Relaxed structures from a DFT study of Ni on Si's site at the 30° Shockley partial in Si (Fd-3m)

They can include metastable forms and reference structures, such as a clean host or a free molecule. Learned potentials proposed many of the starting structures, and made any amorphous part.

The defect in the dipole's cell (NiSi575, charge -1, net moment 1 μB), relaxed in r2SCAN:
576
Lattice="20.5541 -18.8822 0.9265 19.5229 18.8822 -0.7957 0 0 15.3992" pbc="T T T"
Si 11.991 9.029 -0.315
Si 27.569 9.819 -0.269
Si 25.385 6.671 -0.171
Si 25.362 9.02 -0.184
Si 14.228 9.82 -0.208
Si 14.246 12.192 -0.197
Si 16.554 3.532 -0.081
Si 23.233 3.528 -0.062
Si 16.501 5.888 -0.149
Si 23.176 5.881 -0.12
Si 18.727 6.667 -0.12
Si 18.705 9.024 -0.14
Si 20.93 9.806 -0.135
Si 20.936 12.163 -0.11
Si 23.157 12.949 -0.135
Si 16.491 12.961 -0.126
Si 16.543 15.322 -0.063
Si 23.191 15.305 -0.072
Si 21.025 2.74 -0.039
Si 18.787 16.109 -0.03
Si 12.384 -0.412 0.142
Si 18.93 -0.397 0.086
Si 14.557 0.388 0.072
Si 21.14 0.386 0.069
Si 12.424 -2.78 0.265
Si 25.761 -2.75 0.271
Si 28.088 -6.665 0.414
Si 10.288 -6.037 0.431
Si 10.285 -3.728 0.434
Si 30.324 -5.848 0.522
Si 30.328 -3.464 0.471
Si 8.048 -6.731 0.551
Si 5.876 -2.775 0.666
Si 32.59 -2.711 0.817
Si 5.951 -0.394 0.843
Si 3.787 0.408 0.93
Si 39.506 -0.402 1.034
Si 37.298 0.398 1.064
Si 32.782 -0.36 1.222
Si 4.06 2.763 1.156
Si 6.329 3.529 1.24
Si 6.374 5.893 1.319
Si 33.097 3.601 1.413
Si 33.123 5.94 1.466
Si 8.624 6.646 1.52
Si 30.886 2.871 1.637
Si 28.7 6.71 1.603
Si 28.687 9.049 1.628
Si 10.875 9.836 1.587
Si 9.187 -0.625 1.716
Si 10.951 2.693 1.682
Si 13.136 5.879 1.684
Si 26.502 5.899 1.747
Si 15.354 9.034 1.731
Si 13.176 3.515 1.765
Si 26.545 3.547 1.803
Si 19.845 5.88 1.814
Si 15.367 6.67 1.758
Si 22.062 6.663 1.805
Si 22.037 9.016 1.788
Si 17.587 9.812 1.78
Si 24.253 9.8 1.751
Si 24.252 12.149 1.773
Si 17.601 12.173 1.802
Si 19.832 12.955 1.822
Si 17.684 2.743 1.868
Si 24.349 2.745 1.868
Si 19.902 3.525 1.876
Si 19.88 15.313 1.887
Si 22.106 16.107 1.874
Si 15.607 -0.401 2.045
Si 22.271 -0.4 2.001
Si 28.809 -0.382 1.997
Si 11.249 0.366 2.038
Si 17.815 0.391 2.01
Si 24.47 0.391 1.978
Si 17.941 -16.121 2.073
Si 20.172 -15.325 2.064
Si 20.228 -12.967 2.141
Si 20.182 -3.537 2.12
Si 15.73 -2.755 2.13
Si 22.399 -2.754 2.13
Si 15.812 -12.164 2.193
Si 22.46 -12.182 2.163
Si 15.817 -9.814 2.223
Si 22.481 -9.822 2.196
Si 18.033 -9.029 2.189
Si 24.715 -9.043 2.247
Si 18.015 -6.676 2.179
Si 24.707 -6.681 2.229
Si 13.571 -5.909 2.239
Si 20.232 -5.892 2.173
Si 13.53 -3.555 2.191
Si 26.903 -3.53 2.237
Si 11.386 -9.071 2.341
Si 26.938 -5.893 2.311
Si 9.17 -2.885 2.325
Si 29.126 -2.709 2.323
Si 30.874 0.613 2.263
Si 29.199 -9.854 2.407
Si 11.376 -6.732 2.366
Si 31.45 -6.666 2.475
Si 6.942 -5.958 2.496
Si 6.96 -3.619 2.542
Si 33.697 -5.902 2.654
Si 33.74 -3.537 2.72
Si 7.254 0.364 2.693
Si 36.007 -2.772 2.803
Si 2.702 -0.404 2.84
Si 0.507 0.399 2.88
Si 36.273 -0.415 3.006
Si 34.107 0.388 3.069
Si 7.475 2.705 3.149
Si 34.189 2.765 3.286
Si 32.024 6.715 3.414
Si 9.746 3.431 3.537
Si 29.791 3.715 3.538
Si 9.752 5.823 3.48
Si 29.784 6.024 3.542
Si 11.992 9.027 3.539
Si 11.988 6.646 3.583
Si 14.23 9.813 3.647
Si 27.582 9.81 3.581
Si 14.321 2.735 3.732
Si 27.652 2.771 3.729
Si 16.495 5.885 3.702
Si 23.183 5.883 3.731
Si 18.722 6.666 3.73
Si 25.393 6.677 3.679
Si 18.704 9.024 3.709
Si 25.367 9.026 3.666
Si 20.929 9.808 3.715
Si 14.252 12.181 3.665
Si 20.94 12.166 3.737
Si 16.493 12.955 3.732
Si 23.164 12.952 3.712
Si 21.03 2.742 3.813
Si 16.547 3.526 3.772
Si 23.238 3.528 3.791
Si 16.545 15.315 3.803
Si 23.209 15.31 3.772
Si 18.785 16.106 3.828
Si 18.963 -0.395 3.934
Si 25.53 -0.397 3.947
Si 21.166 0.389 3.924
Si 27.701 0.404 3.896
Si 21.264 -16.117 3.981
Si 16.873 -15.316 4.028
Si 23.509 -15.324 4.012
Si 19.061 -2.75 4.035
Si 12.233 -0.43 4.048
Si 14.448 0.385 3.954
Si 16.91 -12.96 4.1
Si 23.57 -12.964 4.09
Si 19.13 -12.174 4.077
Si 19.142 -9.817 4.11
Si 21.366 -9.034 4.118
Si 21.351 -6.677 4.107
Si 16.904 -5.893 4.106
Si 23.577 -5.898 4.139
Si 16.853 -3.54 4.056
Si 23.529 -3.541 4.079
Si 12.418 -2.776 4.122
Si 25.749 -2.746 4.125
Si 25.813 -12.189 4.16
Si 12.506 -9.836 4.238
Si 25.841 -9.821 4.185
Si 14.711 -9.031 4.159
Si 14.693 -6.682 4.153
Si 28.082 -9.041 4.305
Si 28.092 -6.661 4.261
Si 10.245 -5.917 4.288
Si 10.226 -3.555 4.297
Si 30.343 -3.452 4.305
Si 8.045 -6.726 4.403
Si 30.331 -5.841 4.36
Si 5.914 -2.793 4.508
Si 32.631 -2.733 4.644
Si 6.123 -0.43 4.629
Si 3.912 0.391 4.731
Si 30.938 0.613 4.72
Si 39.495 -0.407 4.932
Si 32.996 -0.399 4.979
Si 37.308 0.397 4.983
Si 4.075 2.755 4.995
Si 6.34 3.518 5.073
Si 33.133 3.613 5.238
Si 6.381 5.887 5.16
Si 33.137 5.95 5.314
Si 30.933 2.868 5.367
Si 8.628 6.645 5.365
Si 10.873 9.843 5.435
Si 10.923 2.679 5.546
Si 13.127 5.868 5.538
Si 28.697 6.726 5.505
Si 28.686 9.061 5.502
Si 13.16 3.5 5.62
Si 26.501 5.901 5.601
Si 15.361 6.662 5.611
Si 15.353 9.026 5.585
Si 22.036 9.017 5.637
Si 17.588 9.805 5.631
Si 24.251 9.8 5.601
Si 24.246 12.148 5.626
Si 29.005 -0.346 5.741
Si 17.689 2.746 5.716
Si 24.352 2.745 5.725
Si 19.904 3.527 5.726
Si 26.548 3.549 5.655
Si 19.846 5.882 5.663
Si 22.064 6.663 5.654
Si 17.607 12.165 5.654
Si 19.837 12.952 5.671
Si 19.889 15.311 5.736
Si 22.118 16.108 5.718
Si 17.84 0.393 5.841
Si 17.951 -16.116 5.937
Si 20.177 -15.318 5.923
Si 15.641 -0.4 5.855
Si 22.267 -0.399 5.881
Si 24.466 0.392 5.874
Si 20.232 -12.96 5.996
Si 15.824 -12.155 6.041
Si 22.462 -12.173 6.016
Si 22.486 -9.813 6.047
Si 18.038 -9.025 6.041
Si 18.016 -6.672 6.034
Si 20.234 -5.889 6.026
Si 13.537 -3.556 6.041
Si 20.183 -3.534 5.974
Si 15.736 -2.754 5.974
Si 22.4 -2.753 5.986
Si 11.092 0.347 5.988
Si 15.822 -9.806 6.074
Si 24.72 -9.032 6.098
Si 24.718 -6.668 6.079
Si 13.577 -5.909 6.083
Si 26.926 -3.508 6.081
Si 11.388 -9.067 6.169
Si 11.379 -6.731 6.169
Si 26.953 -5.877 6.157
Si 29.162 -2.685 6.157
Si 29.2 -9.854 6.256
Si 31.444 -6.655 6.326
Si 9.143 -2.875 6.303
Si 6.935 -5.961 6.352
Si 6.941 -3.623 6.421
Si 33.693 -5.901 6.51
Si 33.735 -3.535 6.583
Si 2.772 -0.405 6.647
Si 7.086 0.392 6.645
Si 35.996 -2.765 6.661
Si 0.58 0.398 6.705
Si 36.18 -0.401 6.894
Si 9.139 -0.622 6.957
Si 33.989 0.426 6.969
Si 7.444 2.723 7.018
Si 34.163 2.787 7.146
Si 9.743 5.829 7.333
Si 32.031 6.718 7.263
Si 9.73 3.44 7.393
Si 29.863 3.555 7.373
Si 29.832 5.911 7.382
Si 11.982 6.65 7.432
Si 11.989 9.031 7.387
Si 27.569 9.821 7.436
Si 25.386 6.674 7.53
Si 25.362 9.022 7.515
Si 14.229 9.814 7.497
Si 14.251 12.183 7.517
Si 14.333 2.735 7.579
Si 27.675 2.773 7.572
Si 16.553 3.532 7.621
Si 23.236 3.526 7.643
Si 16.5 5.889 7.552
Si 23.178 5.881 7.583
Si 18.726 6.668 7.581
Si 18.705 9.025 7.562
Si 20.929 9.807 7.566
Si 20.936 12.164 7.592
Si 23.156 12.95 7.566
Si 16.495 12.954 7.579
Si 16.551 15.313 7.65
Si 23.189 15.306 7.63
Si 27.903 0.432 7.703
Si 21.028 2.74 7.664
Si 18.795 16.107 7.675
Si 21.282 -16.115 7.829
Si 12.381 -0.413 7.842
Si 18.939 -0.395 7.799
Si 25.683 -0.385 7.773
Si 14.554 0.388 7.773
Si 21.151 0.387 7.792
Si 16.863 -15.316 7.883
Si 23.523 -15.324 7.856
Si 23.577 -12.964 7.936
Si 19.13 -12.172 7.93
Si 16.848 -3.535 7.909
Si 23.548 -3.529 7.927
Si 19.058 -2.749 7.889
Si 16.909 -12.958 7.953
Si 25.82 -12.193 8.005
Si 19.147 -9.814 7.961
Si 25.845 -9.823 8.033
Si 14.708 -9.032 8.01
Si 21.371 -9.029 7.969
Si 14.685 -6.682 8.007
Si 21.361 -6.671 7.957
Si 16.897 -5.889 7.958
Si 23.588 -5.888 7.988
Si 12.424 -2.78 7.965
Si 25.776 -2.739 7.974
Si 12.494 -9.819 8.089
Si 28.092 -6.657 8.112
Si 10.288 -6.036 8.132
Si 10.284 -3.728 8.133
Si 28.083 -9.039 8.153
Si 30.326 -5.827 8.214
Si 30.335 -3.433 8.163
Si 8.048 -6.729 8.253
Si 5.875 -2.775 8.367
Si 32.613 -2.718 8.502
Si 5.947 -0.393 8.544
Si 3.782 0.409 8.633
Si 39.547 -0.406 8.752
Si 37.357 0.396 8.799
Si 32.897 -0.381 8.884
Si 4.058 2.763 8.857
Si 6.328 3.529 8.94
Si 6.374 5.894 9.018
Si 33.121 3.615 9.115
Si 33.138 5.95 9.167
Si 8.623 6.648 9.22
Si 30.923 2.864 9.328
Si 28.71 6.705 9.317
Si 28.691 9.045 9.332
Si 10.872 9.847 9.284
Si 9.183 -0.625 9.413
Si 10.949 2.693 9.381
Si 13.135 5.88 9.383
Si 26.509 5.899 9.441
Si 15.353 9.033 9.437
Si 13.174 3.516 9.465
Si 26.558 3.55 9.5
Si 19.845 5.881 9.515
Si 15.366 6.67 9.461
Si 22.063 6.663 9.506
Si 22.038 9.017 9.488
Si 17.587 9.812 9.483
Si 24.254 9.8 9.451
Si 24.252 12.148 9.473
Si 17.601 12.172 9.509
Si 19.832 12.954 9.525
Si 17.685 2.744 9.569
Si 24.367 2.743 9.567
Si 19.903 3.526 9.577
Si 19.881 15.312 9.594
Si 22.107 16.107 9.578
Si 15.604 -0.4 9.746
Si 22.329 -0.392 9.712
Si 28.96 -0.339 9.715
Si 11.245 0.366 9.737
Si 17.811 0.391 9.713
Si 24.556 0.393 9.702
Si 17.954 -16.118 9.784
Si 20.181 -15.321 9.769
Si 20.235 -12.963 9.845
Si 20.194 -3.529 9.821
Si 15.729 -2.755 9.831
Si 22.415 -2.747 9.834
Si 15.823 -12.154 9.895
Si 22.465 -12.177 9.865
Si 15.825 -9.806 9.924
Si 22.487 -9.817 9.897
Si 18.04 -9.022 9.889
Si 24.72 -9.036 9.947
Si 18.022 -6.669 9.88
Si 24.717 -6.671 9.929
Si 13.571 -5.907 9.941
Si 20.24 -5.885 9.874
Si 13.53 -3.554 9.892
Si 26.929 -3.515 9.936
Si 31.06 0.619 9.949
Si 11.387 -9.068 10.044
Si 26.949 -5.881 10.01
Si 9.169 -2.885 10.025
Si 29.153 -2.684 10.035
Si 29.199 -9.851 10.107
Si 11.375 -6.73 10.067
Si 31.443 -6.65 10.176
Si 6.942 -5.958 10.197
Si 6.96 -3.619 10.242
Si 33.691 -5.89 10.358
Si 33.726 -3.523 10.43
Si 7.252 0.365 10.393
Si 36.002 -2.77 10.505
Si 2.709 -0.406 10.552
Si 0.516 0.397 10.601
Si 36.29 -0.419 10.721
Si 34.119 0.364 10.782
Si 7.474 2.705 10.848
Si 34.179 2.744 10.99
Si 32.026 6.711 11.114
Si 9.746 3.432 11.236
Si 9.751 5.824 11.179
Si 29.801 5.989 11.246
Si 11.989 9.032 11.236
Si 29.828 3.669 11.259
Si 11.986 6.65 11.28
Si 14.226 9.821 11.349
Si 27.584 9.806 11.282
Si 14.32 2.736 11.431
Si 27.669 2.79 11.423
Si 16.495 5.885 11.402
Si 23.187 5.881 11.428
Si 18.722 6.666 11.43
Si 25.397 6.673 11.376
Si 18.704 9.024 11.41
Si 25.369 9.023 11.365
Si 20.929 9.808 11.415
Si 14.243 12.192 11.369
Si 20.942 12.166 11.439
Si 16.487 12.959 11.435
Si 23.165 12.951 11.413
Si 21.037 2.742 11.51
Si 16.546 3.526 11.471
Si 23.246 3.526 11.487
Si 16.534 15.319 11.506
Si 23.211 15.309 11.474
Si 18.777 16.107 11.531
Si 18.97 -0.395 11.627
Si 21.178 0.389 11.613
Si 21.267 -16.117 11.687
Si 16.86 -15.321 11.731
Si 23.51 -15.323 11.716
Si 19.064 -2.749 11.733
Si 12.229 -0.43 11.747
Si 25.679 -0.377 11.672
Si 14.443 0.385 11.652
Si 27.899 0.452 11.659
Si 16.909 -12.965 11.802
Si 23.57 -12.964 11.792
Si 19.129 -12.174 11.779
Si 19.144 -9.816 11.811
Si 21.369 -9.029 11.818
Si 21.36 -6.67 11.807
Si 16.905 -5.893 11.805
Si 23.588 -5.886 11.839
Si 16.855 -3.54 11.755
Si 23.554 -3.525 11.779
Si 12.417 -2.776 11.822
Si 25.784 -2.735 11.832
Si 25.813 -12.189 11.861
Si 12.508 -9.84 11.939
Si 25.84 -9.822 11.886
Si 14.711 -9.032 11.859
Si 14.695 -6.683 11.854
Si 28.079 -9.042 12.005
Si 28.088 -6.664 11.963
Si 10.245 -5.917 11.989
Si 10.226 -3.555 11.997
Si 30.33 -3.452 12.024
Si 8.046 -6.729 12.104
Si 30.318 -5.837 12.067
Si 5.916 -2.793 12.21
Ni 30.648 0.546 12.223
Si 32.583 -2.676 12.325
Si 6.128 -0.431 12.332
Si 3.918 0.39 12.438
Si 32.681 -0.285 12.536
Si 39.48 -0.408 12.648
Si 37.285 0.395 12.703
Si 4.078 2.755 12.696
Si 6.342 3.518 12.774
Si 33.041 3.538 12.929
Si 6.382 5.887 12.86
Si 33.105 5.894 13.009
Si 30.866 2.631 13.069
Si 8.628 6.645 13.065
Si 10.873 9.843 13.135
Si 10.923 2.679 13.246
Si 13.126 5.869 13.236
Si 28.705 6.709 13.2
Si 28.69 9.047 13.2
Si 13.16 3.501 13.319
Si 26.503 5.898 13.3
Si 15.36 6.663 13.31
Si 15.352 9.027 13.283
Si 22.037 9.016 13.335
Si 17.587 9.807 13.331
Si 24.253 9.797 13.299
Si 24.248 12.145 13.326
Si 17.689 2.745 13.413
Si 24.358 2.745 13.422
Si 19.906 3.527 13.421
Si 26.553 3.548 13.353
Si 19.847 5.881 13.361
Si 22.065 6.662 13.35
Si 17.605 12.167 13.353
Si 19.836 12.953 13.371
Si 19.887 15.311 13.434
Si 22.117 16.107 13.417
Si 15.639 -0.401 13.55
Si 17.837 0.392 13.53
Si 24.486 0.391 13.546
Si 17.94 -16.118 13.639
Si 20.169 -15.32 13.625
Si 22.28 -0.4 13.561
Si 29.156 -0.293 13.633
Si 20.229 -12.963 13.697
Si 15.795 -12.185 13.738
Si 22.459 -12.175 13.717
Si 22.485 -9.815 13.747
Si 18.027 -9.037 13.74
Si 18.012 -6.68 13.732
Si 20.231 -5.894 13.724
Si 13.537 -3.558 13.74
Si 20.184 -3.537 13.671
Si 15.735 -2.755 13.671
Si 22.402 -2.754 13.681
Si 11.093 0.347 13.688
Si 15.81 -9.828 13.773
Si 24.719 -9.033 13.798
Si 24.719 -6.669 13.78
Si 13.576 -5.91 13.782
Si 26.941 -3.506 13.79
Si 11.387 -9.072 13.867
Si 11.379 -6.734 13.868
Si 26.953 -5.876 13.86
Si 29.173 -2.669 13.895
Si 29.199 -9.854 13.955
Si 31.438 -6.658 14.024
Si 9.144 -2.874 14.003
Si 6.936 -5.961 14.051
Si 6.943 -3.624 14.12
Si 33.675 -5.871 14.203
Si 33.701 -3.492 14.266
Si 2.771 -0.406 14.349
Si 7.092 0.393 14.346
Si 35.968 -2.753 14.356
Si 0.576 0.397 14.408
Si 36.045 -0.381 14.565
Si 33.79 0.428 14.605
Si 9.143 -0.622 14.659
Si 7.447 2.723 14.719
Si 34.119 2.77 14.837
Si 29.855 3.514 15.041
Si 9.745 5.829 15.033
Si 32.018 6.699 14.956
Si 9.732 3.441 15.093
Si 29.824 5.879 15.081
Si 11.984 6.649 15.132
Si 14.334 2.736 15.277
Si 27.658 2.766 15.282
Si 27.811 0.415 15.407
Si 21.28 -16.117 15.527
Si 25.615 -0.399 15.477
Si 16.829 -15.33 15.578
Si 23.521 -15.325 15.555
Si 16.892 -12.972 15.649
Si 23.576 -12.966 15.635
Si 19.116 -12.181 15.627
Si 16.845 -3.539 15.606
Si 23.536 -3.539 15.626
Si 19.055 -2.752 15.583
Si 25.819 -12.195 15.705
Si 19.139 -9.823 15.66
Si 25.842 -9.826 15.733
Si 14.702 -9.041 15.708
Si 21.363 -9.036 15.668
Si 14.682 -6.689 15.704
Si 21.353 -6.678 15.656
Si 16.893 -5.894 15.656
Si 23.579 -5.897 15.687
Si 12.49 -9.833 15.786
Si 28.081 -9.044 15.854
